Relaxed structures: R-3m Sr3P2O8(01-15) on I-42d CuGaSe2(103)

1 cell of Sr3P2O8(01-15) on 1 of CuGaSe2(103), with [2-1-10] along [010]; the film is strained by +4.3% and −1.1% in the plane and −0.5% along its normal. The learned potential PET-MAD placed the film on the substrate, for up to three pairs of terminations. DFT then relaxed up to 6 Å on each side of the interface, with the rest of the substrate held and the rest of the film rigid, and the same atoms of each slab alone.

The interface (16 Cu, 16 Ga, 48 O, 12 P, 32 Se and 18 Sr atoms), relaxed in r2SCAN+rVV10:
142
Lattice="5.5943 0 0 -2.7971 10.0444 0 0 0 56" pbc="T T F"
Se -1.743 9.321 6.783
Se -1.509 5.571 7.422
Cu 2.649 0.664 7.493
Cu -0.469 7.651 7.889
Ga -0.432 3.937 8.591
Se 4.246 1.71 8.69
Ga 2.873 9.735 8.894
Se 1.408 7.808 9.323
Cu 3.032 5.923 9.536
Se 1.428 4.074 10.094
Cu 2.714 2.082 10.527
Se 1.384 0.133 10.907
Ga 0.028 8.256 11.253
Se -1.431 6.341 11.633
Ga 0 4.428 12.038
Se 4.196 2.483 12.41
Cu 0 0.574 12.806
Se 1.42 8.691 13.191
Cu 2.797 6.765 13.575
Se 1.399 4.856 13.971
Ga 2.797 2.911 14.344
Se 1.377 0.984 14.728
Ga 0 9.101 15.112
Se -1.399 7.157 15.485
Cu 0 5.248 15.881
Se 4.217 3.321 16.265
Cu 0 1.394 16.649
Se 1.399 9.53 17.046
Ga 2.797 7.585 17.418
Se 1.377 5.658 17.802
Ga 2.797 3.731 18.187
Se 1.399 1.786 18.559
Cu 0 9.921 18.955
Se -1.377 7.995 19.34
Cu 0 6.068 19.724
Se 4.196 4.159 20.12
Ga 0 2.214 20.493
Se 4.174 0.287 20.877
Ga 2.797 8.405 21.261
Se 1.399 6.46 21.634
Cu 2.797 4.551 22.03
Se 1.42 2.624 22.414
Cu 2.797 0.697 22.799
Se -1.399 8.832 23.195
Ga 0 6.888 23.567
Se 4.174 4.961 23.951
Ga 0 3.034 24.336
Se 4.196 1.089 24.708
Cu 2.797 9.225 25.104
Se 1.398 7.315 25.536
Cu 2.833 5.429 25.889
Se 1.441 3.493 26.215
Ga 2.784 1.512 26.621
Se -1.433 9.631 27.008
Ga 0.019 7.759 27.506
Se -1.421 5.829 27.853
Cu -0.018 3.913 28.038
Se 4.303 1.946 28.455
Cu 2.743 9.973 28.946
Se 1.322 8.131 29.55
Ga 2.702 6.187 29.741
Se 1.297 4.277 29.988
Ga 2.7 2.325 30.177
Se 1.575 0.332 30.639
O 3.482 6.244 31.547
O 3.752 2.77 31.807
O 2.782 8.453 32.583
O 1.378 2.875 32.77
Sr -0.227 4.68 32.82
P 2.963 6.961 32.85
Sr 0.114 8.672 32.822
P 2.831 2.596 33.071
Sr 0.036 0.843 33.196
O 1.632 6.39 33.381
O 3.018 1.127 33.539
O -1.462 6.703 33.85
O 3.377 3.552 34.132
O 1.531 9.28 35.1
O -1.499 9.396 35.116
O 0.12 2.167 35.161
O 0.153 4.723 35.471
Sr 2.824 5.139 35.862
P 2.822 9.093 35.946
Sr 2.911 1.176 36.078
P 0.104 3.32 36.149
Sr -0.02 7.314 36.144
O 2.863 7.607 36.397
O 1.383 3.173 37.029
O 4.411 3.19 37.014
O 2.768 9.984 37.195
O 0.038 8.936 37.92
O -1.229 5.924 38.07
O 1.311 5.923 38.071
O 2.84 1.32 38.589
Sr 0.041 1.703 38.922
P 0.041 5.685 38.93
Sr 2.84 7.797 39.014
Sr 2.839 3.842 39.11
P 0.041 9.905 39.105
O 0.04 4.224 39.441
O -1.229 9.671 39.965
O 1.311 9.666 39.964
O 0.042 6.647 40.12
O 2.835 5.438 40.913
O 1.569 2.425 41.063
O 4.108 2.424 41.063
O 2.84 7.866 41.582
P 2.838 2.186 41.923
Sr 0.041 8.249 41.915
Sr 0.043 4.298 42.007
Sr 0.042 0.343 42.103
P 2.838 6.406 42.098
O 2.837 0.725 42.434
O -1.486 6.168 42.957
O 1.568 6.172 42.958
O 2.839 3.148 43.113
O 0.038 1.939 43.906
O 1.482 8.931 44.029
O -1.571 8.938 44.077
O 0.061 4.378 44.571
Sr 2.863 4.799 44.797
P 2.738 8.743 44.924
Sr 2.773 0.759 45.056
P -0.002 2.915 45.086
Sr 0.015 6.919 45.241
O 2.713 7.308 45.523
O 4.282 2.691 45.877
O 1.244 2.688 45.99
O 2.691 9.768 46.055
O -0.195 8.745 46.83
O -1.357 5.357 46.925
O 1.122 5.557 47.512
O 2.848 1.066 47.727
Sr 2.685 3.512 47.847
Sr -0.097 1.152 47.948
P -0.287 5.172 48.081
Sr 2.97 7.5 48.119
P -0.041 9.58 48.131
O -0.251 3.663 48.484
O 1.282 9.244 48.818
O -1.327 9.447 48.949
O -0.786 6.071 49.19

The strained slab of R-3m Sr3P2O8(01-15) alone (48 O, 12 P and 18 Sr atoms), relaxed in r2SCAN+rVV10:
78
Lattice="5.5943 0 0 -2.7971 10.0444 0 0 0 30.72" pbc="T T F"
O 2.016 6.015 6.683
O 1.485 2.64 6.949
O 4.093 2.827 7.063
O 2.551 8.415 7.4
P 2.774 2.497 7.757
Sr 0.178 4.584 7.766
P 2.519 6.906 7.795
Sr -0.085 0.88 7.937
Sr -0.099 8.563 8.011
O 2.86 0.965 8.16
O -1.662 6.522 8.352
O 1.453 6.718 8.954
O 2.634 3.328 9.063
O -0.067 2.298 9.837
O -1.523 9.374 9.894
O 1.521 9.402 10.028
O -0.07 4.766 10.352
Sr 2.825 5.158 10.644
Sr 2.768 1.269 10.835
P 2.832 9.144 10.808
P -0.038 3.335 10.96
Sr 0.079 7.293 11.084
O 2.878 7.672 11.291
O 4.298 3.142 11.848
O 1.247 3.152 11.81
O 0.118 0.027 12.025
O 0.049 8.943 12.773
O -1.218 5.93 12.923
O 1.322 5.929 12.923
O 2.851 1.326 13.442
Sr 0.052 1.709 13.775
P 0.052 5.691 13.783
Sr 2.851 7.803 13.867
Sr 2.85 3.848 13.963
P 0.052 9.911 13.958
O 0.051 4.23 14.294
O -1.218 9.677 14.818
O 1.322 9.672 14.816
O 0.053 6.653 14.973
O 2.846 5.444 15.765
O 1.58 2.432 15.916
O 4.119 2.43 15.916
O 2.852 7.872 16.435
P 2.849 2.193 16.776
Sr 0.052 8.255 16.768
Sr 0.054 4.305 16.86
Sr 0.053 0.35 16.956
P 2.849 6.412 16.951
O 2.848 0.732 17.287
O -1.475 6.174 17.809
O 1.579 6.178 17.811
O 2.85 3.155 17.966
O 0.049 1.946 18.758
O -1.56 8.944 18.929
O 1.493 8.937 18.882
O 0.072 4.384 19.424
Sr 2.874 4.805 19.65
P 2.749 8.75 19.777
Sr 2.784 0.766 19.909
P 0.009 2.922 19.939
Sr 0.026 6.925 20.094
O 2.724 7.314 20.376
O 4.293 2.698 20.73
O 1.255 2.694 20.843
O 2.702 9.774 20.908
O -0.184 8.751 21.682
O -1.346 5.364 21.777
O 1.133 5.563 22.365
O 2.859 1.072 22.58
Sr 2.696 3.518 22.7
Sr -0.086 1.158 22.801
P -0.276 5.178 22.934
Sr 2.981 7.506 22.972
P -0.03 9.587 22.984
O -0.24 3.669 23.336
O 1.293 9.251 23.67
O -1.316 9.453 23.802
O -0.775 6.077 24.042

The interface (16 Cu, 16 Ga, 48 O, 12 P, 32 Se and 18 Sr atoms), relaxed in r2SCAN+rVV10:
142
Lattice="5.5943 0 0 -2.7971 10.0444 0 0 0 56" pbc="T T F"
Se 4.053 0.865 6.619
Se 1.378 7.05 7.462
Ga 2.309 9.265 7.71
Se 1.384 3.21 8.371
Ga 2.435 5.297 8.627
Cu 2.961 1.285 8.673
Se -1.388 9.44 9.186
Cu 0.094 7.519 9.457
Se -1.287 5.599 10.032
Ga 0.019 3.526 10.327
Se 4.153 1.66 10.741
Ga 2.824 9.808 11.132
Se 1.391 7.875 11.478
Cu 2.785 5.951 11.866
Se 1.42 4.018 12.279
Cu 2.797 2.091 12.663
Se 1.399 0.182 13.059
Ga 0 8.282 13.431
Se -1.42 6.355 13.816
Ga 0 4.428 14.2
Se 4.196 2.483 14.573
Cu 0 0.574 14.969
Se 1.42 8.691 15.353
Cu 2.797 6.765 15.737
Se 1.399 4.856 16.134
Ga 2.797 2.911 16.506
Se 1.377 0.984 16.89
Ga 0 9.101 17.275
Se -1.399 7.157 17.647
Cu 0 5.248 18.043
Se 4.217 3.321 18.428
Cu 0 1.394 18.812
Se 1.399 9.53 19.208
Ga 2.797 7.585 19.581
Se 1.377 5.658 19.965
Ga 2.797 3.731 20.349
Se 1.399 1.786 20.722
Cu 0 9.921 21.118
Se -1.377 7.995 21.502
Cu 0 6.068 21.886
Se 4.196 4.159 22.283
Ga 0 2.214 22.655
Se 4.174 0.287 23.039
Ga 2.797 8.405 23.424
Se 1.399 6.46 23.796
Cu 2.797 4.551 24.192
Se 1.42 2.624 24.577
Cu 2.797 0.697 24.961
Se -1.399 8.832 25.357
Ga 0.019 6.887 25.733
Se 4.169 4.983 26.122
Ga 0.01 3.054 26.502
Se 4.183 1.117 26.854
Cu 2.731 9.222 27.223
Se 1.424 7.262 27.712
Cu 2.984 5.37 28.177
Se 1.441 3.514 28.401
Ga 2.813 1.543 28.825
Se -1.503 9.7 29.143
Ga -0.365 7.634 29.292
Cu -0.375 3.854 29.831
Se -1.5 5.839 30.257
Se 4.088 2.009 30.74
Cu 0.113 0.332 31.005
O 1.272 1.397 32.304
O -0.566 8.377 32.333
O 2.458 8.711 32.324
O 1.033 3.957 32.694
P -1.882 8.283 33.119
Sr 3.754 4.242 33.167
Sr 0.964 6.569 33.247
Sr 3.444 0.277 33.28
P 1.022 2.528 33.296
O 3.515 6.783 33.529
O -0.327 2.296 34.047
O 2.228 2.402 34.295
O -1.757 9.126 34.41
O 0.947 8.105 35.109
O -0.376 5.117 35.176
O 2.16 5.1 35.294
O 3.72 0.48 35.774
Sr 0.86 0.87 36.075
P 0.857 4.872 36.099
Sr -1.9 6.985 36.166
Sr 3.675 3.02 36.337
P 0.913 9.067 36.302
O 0.803 3.416 36.623
O -0.363 8.84 37.15
O 2.177 8.848 37.175
O 0.801 5.827 37.296
O 3.65 4.631 38.091
O 2.383 1.618 38.242
O 4.923 1.617 38.242
O -1.939 7.059 38.761
P 3.653 1.38 39.102
Sr 0.856 7.442 39.094
Sr 0.858 3.492 39.186
P 3.653 5.599 39.277
Sr -1.941 9.581 39.282
O 0.855 9.963 39.613
O -0.671 5.361 40.136
O 2.383 5.365 40.137
O 3.654 2.341 40.292
O 0.853 1.133 41.084
O -0.672 8.163 41.235
O 2.383 8.164 41.235
O 0.858 3.56 41.754
Sr 3.653 3.944 42.087
P -1.942 7.925 42.094
Sr 0.858 10.038 42.179
P 0.856 2.101 42.27
Sr 0.857 6.083 42.274
O 3.652 6.464 42.606
O -0.414 1.867 43.13
O 2.126 1.862 43.128
O -1.941 8.887 43.285
O 0.853 7.678 44.077
O -0.501 4.625 44.201
O 2.041 4.632 44.248
O 3.673 0.073 44.742
Sr 0.881 0.494 44.969
P 0.756 4.438 45.096
Sr 3.587 6.499 45.228
P 0.813 8.655 45.258
Sr 3.627 2.614 45.413
O 0.73 3.003 45.695
O -0.497 8.43 46.049
O 0.709 5.462 46.227
O 2.059 8.427 46.162
O 3.417 4.44 47.001
O 2.255 1.052 47.096
O 4.734 1.251 47.684
O 3.663 6.805 47.899
Sr -2.095 9.251 48.019
Sr 0.718 6.891 48.12
P 3.325 0.867 48.253
Sr 0.988 3.194 48.291
P 3.571 5.275 48.303
O 0.564 9.402 48.655
O -0.7 4.939 48.989
O 2.285 5.142 49.121
O 2.826 1.766 49.361
